Relaxed structures from a DFT study of cyclo[CH(SiH)CHCHCHCH] adsorbed on Ni/Si-terminated NiSi(111)

They can include metastable forms and reference structures, such as a clean host or a free molecule. Learned potentials proposed many of the starting structures, and made any amorphous part.

A slab (C5H6Ni42Si49), relaxed in rev-vdW-DF2 with the first 51 atoms held:
102
Lattice="12.2077 0 0 -3.6401 9.4845 0 0 0 25" pbc="T T F"
Si 10.925 0.632 6
Si 5.643 3.794 6
Si 0.36 6.955 6
Ni 10.224 2.833 6.214
Ni 4.942 5.995 6.214
Ni -0.341 9.156 6.214
Si 5.426 0.475 6.349
Si 0.144 3.637 6.349
Si 7.069 6.798 6.349
Si 1.746 1.488 6.425
Si 8.671 4.65 6.425
Si 3.389 7.811 6.425
Ni 3.874 2.291 6.56
Ni -1.409 5.453 6.56
Ni 5.516 8.614 6.56
Si 8.455 1.331 6.774
Si 3.172 4.492 6.774
Si -2.11 7.654 6.774
Ni 6.365 2.25 7.511
Ni 1.083 5.412 7.511
Ni 8.008 8.573 7.511
Ni -0.119 1.743 7.78
Ni 6.806 4.905 7.78
Ni 1.523 8.066 7.78
Si 9.998 2.662 8.517
Si 4.716 5.824 8.517
Si -0.567 8.985 8.517
Ni 2.372 1.702 8.731
Ni 9.297 4.863 8.731
Ni 4.015 8.025 8.731
Si 6.102 0.357 8.942
Si 4.499 2.505 8.866
Si 0.82 3.518 8.942
Si -0.783 5.667 8.866
Si 7.745 6.68 8.942
Si 6.142 8.828 8.866
Ni 8.229 1.16 9.077
Ni 2.947 4.321 9.077
Ni -2.336 7.483 9.077
Si 0.603 0.2 9.291
Si 7.528 3.361 9.291
Si 2.246 6.522 9.291
Ni 10.721 1.119 10.028
Ni 5.438 4.28 10.028
Ni 0.156 7.441 10.028
Ni 4.236 0.612 10.296
Ni -1.046 3.773 10.296
Ni 5.879 6.934 10.296
Si 2.147 1.531 11.033
Si 9.072 4.692 11.033
Si 3.789 7.854 11.033
Ni 6.715 0.561 11.236
Ni 8.371 6.883 11.208
Si 8.864 1.321 11.411
Si 5.22 2.385 11.428
Ni 1.395 3.747 11.441
Si 3.584 4.511 11.388
Si -0.116 5.563 11.395
Si -1.72 7.684 11.412
Ni 2.051 6.316 11.527
Si 6.807 8.686 11.46
Ni 0.381 0.015 11.588
Ni 7.337 3.166 11.576
Si -0.334 2.206 11.826
Si 6.637 5.392 11.792
Si 1.337 8.536 11.814
Ni 4.504 6.296 12.547
Ni 9.747 3.103 12.563
Ni 3.322 2.585 12.704
Ni -0.875 9.421 12.657
Ni -1.953 5.752 12.832
Ni 4.907 8.92 12.833
Si 6.536 0.334 13.631
Ni 0.564 5.705 13.591
Si 8.228 6.617 13.618
Ni 5.746 2.533 13.656
Ni 7.332 8.825 13.659
Si 2.65 6.61 13.84
Si 7.865 3.252 13.941
Si -0.855 4.034 13.933
Si 0.837 0.107 14.031
Ni -0.661 1.827 14.049
Si 4.306 4.365 13.95
Ni 6.452 5.04 13.989
Si -0.952 7.425 14.041
Si 9.403 1.178 14.069
Si 1.918 3.935 14.065
Ni 1.16 8.298 14.064
Si 4.093 1.04 14.24
Si 5.852 7.231 14.255
Si 0.986 2.441 15.604
C -1.2 8.063 15.829
C -2.251 9.169 15.844
C 0.158 8.761 15.907
C 3.535 0.793 16.031
C 2.039 0.981 16.369
H -3.177 8.903 16.377
H -1.337 7.267 16.578
H 0.887 8.329 16.603
H 4.212 1.3 16.734
H 0.437 3.223 16.768
H 1.928 1.066 17.467

A slab (C5H6Ni42Si49), relaxed in rev-vdW-DF2 with the first 51 atoms held:
102
Lattice="12.2077 0 0 -3.6401 9.4845 0 0 0 25" pbc="T T F"
Si 10.925 0.632 6
Si 5.643 3.794 6
Si 0.36 6.955 6
Ni 10.224 2.833 6.214
Ni 4.942 5.995 6.214
Ni -0.341 9.156 6.214
Si 5.426 0.475 6.349
Si 0.144 3.637 6.349
Si 7.069 6.798 6.349
Si 1.746 1.488 6.425
Si 8.671 4.65 6.425
Si 3.389 7.811 6.425
Ni 3.874 2.291 6.56
Ni -1.409 5.453 6.56
Ni 5.516 8.614 6.56
Si 8.455 1.331 6.774
Si 3.172 4.492 6.774
Si -2.11 7.654 6.774
Ni 6.365 2.25 7.511
Ni 1.083 5.412 7.511
Ni 8.008 8.573 7.511
Ni -0.119 1.743 7.78
Ni 6.806 4.905 7.78
Ni 1.523 8.066 7.78
Si 9.998 2.662 8.517
Si 4.716 5.824 8.517
Si -0.567 8.985 8.517
Ni 2.372 1.702 8.731
Ni 9.297 4.863 8.731
Ni 4.015 8.025 8.731
Si 6.102 0.357 8.942
Si 4.499 2.505 8.866
Si 0.82 3.518 8.942
Si -0.783 5.667 8.866
Si 7.745 6.68 8.942
Si 6.142 8.828 8.866
Ni 8.229 1.16 9.077
Ni 2.947 4.321 9.077
Ni -2.336 7.483 9.077
Si 0.603 0.2 9.291
Si 7.528 3.361 9.291
Si 2.246 6.522 9.291
Ni 10.721 1.119 10.028
Ni 5.438 4.28 10.028
Ni 0.156 7.441 10.028
Ni 4.236 0.612 10.296
Ni -1.046 3.773 10.296
Ni 5.879 6.934 10.296
Si 2.147 1.531 11.033
Si 9.072 4.692 11.033
Si 3.789 7.854 11.033
Ni 6.726 0.576 11.241
Ni 8.365 6.89 11.2
Ni 1.431 3.719 11.271
Si 8.875 1.37 11.435
Si 3.583 4.513 11.42
Si -0.119 5.545 11.405
Si -1.723 7.693 11.387
Si 5.169 2.378 11.489
Si 6.827 8.692 11.506
Ni 0.393 0.029 11.584
Ni 7.305 3.177 11.592
Ni 2.032 6.324 11.58
Si -0.376 2.226 11.797
Si 6.618 5.397 11.789
Si 1.35 8.553 11.801
Ni 4.519 6.316 12.54
Ni 9.726 3.161 12.633
Ni -0.825 9.452 12.59
Ni -1.98 5.752 12.775
Ni 3.248 2.623 12.858
Ni 4.936 8.954 12.86
Si 6.513 0.32 13.624
Si 1.194 3.381 13.623
Ni 0.536 5.669 13.62
Si 8.225 6.616 13.581
Ni 5.68 2.536 13.73
Ni 7.478 8.928 13.721
Si 2.636 6.405 13.918
Si -1.006 7.48 13.867
Ni -0.606 1.995 14.01
Si 7.802 3.259 13.974
Si 4.204 4.417 14.022
Ni 6.399 5.073 13.979
Ni 1.191 8.194 14.041
Si 1.04 0.453 14.09
Si 9.467 1.232 14.052
Si 5.919 7.303 14.215
Si 4.101 0.965 14.278
Si -1.179 4.242 14.396
C -1.638 7.839 15.66
C -1.704 9.38 15.761
Si 0.098 5.619 15.854
H -2.577 7.332 15.916
C 3.42 0.319 15.95
C 0.588 8.477 16.015
C -0.405 7.385 16.455
H 1.317 0.236 16.608
H 1.516 8.547 16.598
H 3.548 0.988 16.817
H 0.997 4.907 16.825
H -0.585 7.407 17.551

A slab (C5H6Ni42Si49), relaxed in rev-vdW-DF2 with the first 51 atoms held:
102
Lattice="12.2077 0 0 -3.6401 9.4845 0 0 0 25" pbc="T T F"
Si 10.925 0.632 6
Si 5.643 3.794 6
Si 0.36 6.955 6
Ni 10.224 2.833 6.214
Ni 4.942 5.995 6.214
Ni -0.341 9.156 6.214
Si 5.426 0.475 6.349
Si 0.144 3.637 6.349
Si 7.069 6.798 6.349
Si 1.746 1.488 6.425
Si 8.671 4.65 6.425
Si 3.389 7.811 6.425
Ni 3.874 2.291 6.56
Ni -1.409 5.453 6.56
Ni 5.516 8.614 6.56
Si 8.455 1.331 6.774
Si 3.172 4.492 6.774
Si -2.11 7.654 6.774
Ni 6.365 2.25 7.511
Ni 1.083 5.412 7.511
Ni 8.008 8.573 7.511
Ni -0.119 1.743 7.78
Ni 6.806 4.905 7.78
Ni 1.523 8.066 7.78
Si 9.998 2.662 8.517
Si 4.716 5.824 8.517
Si -0.567 8.985 8.517
Ni 2.372 1.702 8.731
Ni 9.297 4.863 8.731
Ni 4.015 8.025 8.731
Si 6.102 0.357 8.942
Si 4.499 2.505 8.866
Si 0.82 3.518 8.942
Si -0.783 5.667 8.866
Si 7.745 6.68 8.942
Si 6.142 8.828 8.866
Ni 8.229 1.16 9.077
Ni 2.947 4.321 9.077
Ni -2.336 7.483 9.077
Si 0.603 0.2 9.291
Si 7.528 3.361 9.291
Si 2.246 6.522 9.291
Ni 10.721 1.119 10.028
Ni 5.438 4.28 10.028
Ni 0.156 7.441 10.028
Ni 4.236 0.612 10.296
Ni -1.046 3.773 10.296
Ni 5.879 6.934 10.296
Si 2.147 1.531 11.033
Si 9.072 4.692 11.033
Si 3.789 7.854 11.033
Ni 8.379 6.902 11.213
Ni 6.704 0.56 11.281
Ni 1.436 3.732 11.34
Si 8.856 1.313 11.416
Si 5.201 2.385 11.416
Si -0.101 5.545 11.445
Si -1.707 7.701 11.39
Si 3.593 4.511 11.454
Ni 2.047 6.311 11.54
Si 6.831 8.687 11.538
Ni 0.398 0.025 11.593
Ni 7.329 3.171 11.585
Si -0.35 2.211 11.763
Si 6.65 5.406 11.779
Si 1.316 8.529 11.778
Ni 9.755 3.12 12.514
Ni 4.516 6.304 12.616
Ni 3.321 2.566 12.748
Ni -0.87 9.458 12.658
Ni -1.985 5.727 12.793
Ni 4.931 8.925 12.89
Ni 5.761 2.49 13.633
Ni 0.536 5.674 13.634
Si 8.286 6.721 13.627
Si 6.495 0.251 13.683
Si 1.238 3.338 13.727
Si 2.61 6.673 13.808
Ni 7.45 8.915 13.78
Ni -0.609 1.918 13.93
Si -1.041 7.437 13.885
Si 7.883 3.188 13.956
Si 4.396 4.346 13.997
Ni 6.545 5.059 13.975
Ni 1.048 8.252 13.967
Si 9.457 1.241 14.056
Si 1.007 0.368 14.185
Si -1.106 4.103 14.189
Si 4.11 1.025 14.297
Si 5.933 7.26 14.278
Si 2.64 4.008 15.509
C 1.874 0.388 15.987
C 3.257 1.101 16.023
H -1.678 8.797 16.222
H 2.193 5.077 16.466
H 3.915 0.544 16.715
C 2.972 2.484 16.668
C 1.058 1.142 16.979
H 0.066 0.816 17.295
H 3.796 2.807 17.328
C 1.67 2.271 17.383
H 1.248 3 18.076

A slab (C5H6Ni42Si49), relaxed in rev-vdW-DF2 with the first 51 atoms held:
102
Lattice="12.2077 0 0 -3.6401 9.4845 0 0 0 25" pbc="T T F"
Si 10.925 0.632 6
Si 5.643 3.794 6
Si 0.36 6.955 6
Ni 10.224 2.833 6.214
Ni 4.942 5.995 6.214
Ni -0.341 9.156 6.214
Si 5.426 0.475 6.349
Si 0.144 3.637 6.349
Si 7.069 6.798 6.349
Si 1.746 1.488 6.425
Si 8.671 4.65 6.425
Si 3.389 7.811 6.425
Ni 3.874 2.291 6.56
Ni -1.409 5.453 6.56
Ni 5.516 8.614 6.56
Si 8.455 1.331 6.774
Si 3.172 4.492 6.774
Si -2.11 7.654 6.774
Ni 6.365 2.25 7.511
Ni 1.083 5.412 7.511
Ni 8.008 8.573 7.511
Ni -0.119 1.743 7.78
Ni 6.806 4.905 7.78
Ni 1.523 8.066 7.78
Si 9.998 2.662 8.517
Si 4.716 5.824 8.517
Si -0.567 8.985 8.517
Ni 2.372 1.702 8.731
Ni 9.297 4.863 8.731
Ni 4.015 8.025 8.731
Si 6.102 0.357 8.942
Si 4.499 2.505 8.866
Si 0.82 3.518 8.942
Si -0.783 5.667 8.866
Si 7.745 6.68 8.942
Si 6.142 8.828 8.866
Ni 8.229 1.16 9.077
Ni 2.947 4.321 9.077
Ni -2.336 7.483 9.077
Si 0.603 0.2 9.291
Si 7.528 3.361 9.291
Si 2.246 6.522 9.291
Ni 10.721 1.119 10.028
Ni 5.438 4.28 10.028
Ni 0.156 7.441 10.028
Ni 4.236 0.612 10.296
Ni -1.046 3.773 10.296
Ni 5.879 6.934 10.296
Si 2.147 1.531 11.033
Si 9.072 4.692 11.033
Si 3.789 7.854 11.033
Ni 6.715 0.571 11.24
Ni 1.447 3.729 11.224
Ni 8.372 6.894 11.237
Si 8.857 1.322 11.415
Si 3.577 4.507 11.421
Si -0.114 5.543 11.429
Si -1.703 7.686 11.418
Si 5.172 2.378 11.475
Si 6.837 8.687 11.519
Ni 0.394 0.028 11.577
Ni 7.305 3.164 11.582
Ni 2.03 6.351 11.595
Si -0.323 2.23 11.76
Si 6.626 5.388 11.786
Si 1.334 8.557 11.76
Ni 9.739 3.123 12.526
Ni 4.524 6.285 12.534
Ni -0.837 9.436 12.637
Ni 3.286 2.578 12.841
Ni -1.978 5.757 12.833
Ni 4.944 8.92 12.867
Si 6.528 0.27 13.644
Si 1.26 3.388 13.583
Ni 0.484 5.599 13.606
Si 8.242 6.621 13.641
Ni 5.705 2.47 13.716
Ni 7.457 8.863 13.764
Ni -0.582 1.878 13.912
Si 7.84 3.161 13.942
Si 2.627 6.226 13.934
Ni 1.265 8.064 13.939
Si 9.468 1.218 14.042
Si 4.254 4.348 14.02
Ni 6.453 5.009 13.976
Si -1.171 7.529 14.027
Si 1.03 0.245 14.192
Si -1.09 4.068 14.189
Si 5.9 7.233 14.218
Si 4.122 0.864 14.313
Si 0.251 7.575 15.886
C 1.75 0.872 15.964
H 1.342 1.892 16.015
C 3.301 0.865 16.073
H 3.624 1.793 16.579
H 0.229 6.337 16.731
C -0.034 9.13 16.979
C 1.286 0.021 17.093
H -3.407 9.406 17.361
H 0.838 9.277 17.636
C -1.33 8.858 17.683
H -1.421 8.149 18.507

A slab (C5H6Ni42Si49), relaxed in rev-vdW-DF2 with the first 51 atoms held:
102
Lattice="12.2077 0 0 -3.6401 9.4845 0 0 0 25" pbc="T T F"
Si 10.925 0.632 6
Si 5.643 3.794 6
Si 0.36 6.955 6
Ni 10.224 2.833 6.214
Ni 4.942 5.995 6.214
Ni -0.341 9.156 6.214
Si 5.426 0.475 6.349
Si 0.144 3.637 6.349
Si 7.069 6.798 6.349
Si 1.746 1.488 6.425
Si 8.671 4.65 6.425
Si 3.389 7.811 6.425
Ni 3.874 2.291 6.56
Ni -1.409 5.453 6.56
Ni 5.516 8.614 6.56
Si 8.455 1.331 6.774
Si 3.172 4.492 6.774
Si -2.11 7.654 6.774
Ni 6.365 2.25 7.511
Ni 1.083 5.412 7.511
Ni 8.008 8.573 7.511
Ni -0.119 1.743 7.78
Ni 6.806 4.905 7.78
Ni 1.523 8.066 7.78
Si 9.998 2.662 8.517
Si 4.716 5.824 8.517
Si -0.567 8.985 8.517
Ni 2.372 1.702 8.731
Ni 9.297 4.863 8.731
Ni 4.015 8.025 8.731
Si 6.102 0.357 8.942
Si 4.499 2.505 8.866
Si 0.82 3.518 8.942
Si -0.783 5.667 8.866
Si 7.745 6.68 8.942
Si 6.142 8.828 8.866
Ni 8.229 1.16 9.077
Ni 2.947 4.321 9.077
Ni -2.336 7.483 9.077
Si 0.603 0.2 9.291
Si 7.528 3.361 9.291
Si 2.246 6.522 9.291
Ni 10.721 1.119 10.028
Ni 5.438 4.28 10.028
Ni 0.156 7.441 10.028
Ni 4.236 0.612 10.296
Ni -1.046 3.773 10.296
Ni 5.879 6.934 10.296
Si 2.147 1.531 11.033
Si 9.072 4.692 11.033
Si 3.789 7.854 11.033
Ni 6.731 0.567 11.205
Ni 8.374 6.884 11.193
Ni 1.433 3.732 11.287
Si 8.854 1.332 11.403
Si 3.583 4.497 11.437
Si -0.111 5.544 11.426
Si -1.707 7.702 11.402
Si 5.179 2.368 11.497
Si 6.826 8.693 11.47
Ni 0.396 0.014 11.585
Ni 7.306 3.197 11.593
Ni 2.029 6.332 11.578
Si -0.321 2.228 11.788
Si 6.612 5.409 11.833
Si 1.335 8.56 11.769
Ni 9.769 3.114 12.473
Ni 4.496 6.3 12.542
Ni -1.978 5.79 12.744
Ni -0.857 9.432 12.666
Ni 4.933 8.937 12.835
Ni 3.292 2.597 12.878
Si 8.228 6.758 13.547
Si 6.566 0.284 13.599
Ni 5.739 2.532 13.729
Si 1.212 3.366 13.677
Ni 0.44 5.573 13.652
Ni 7.372 8.924 13.69
Si 7.901 3.158 13.948
Si 2.563 6.264 13.95
Ni 1.207 8.142 13.926
Si 9.461 1.246 14.05
Ni -0.626 1.989 13.973
Si 4.283 4.407 14.046
Si -0.959 7.401 14.021
Si 0.917 0.333 14.067
Ni 6.522 5.062 14.071
Si 5.846 7.271 14.224
Si 4.243 0.877 14.252
Si -1.389 4.17 14.32
Si 8.828 5.098 15.441
C -1.66 7.719 15.79
C -2.29 9.139 15.871
H 2.026 0.399 16.329
C 9.526 6.743 16.404
H -0.737 7.69 16.395
C 8.653 8.924 16.628
H 8.198 4.518 16.693
H 11.619 0.255 16.895
C 8.437 7.62 16.91
H -2.229 6.149 17.221
H 7.569 7.234 17.448
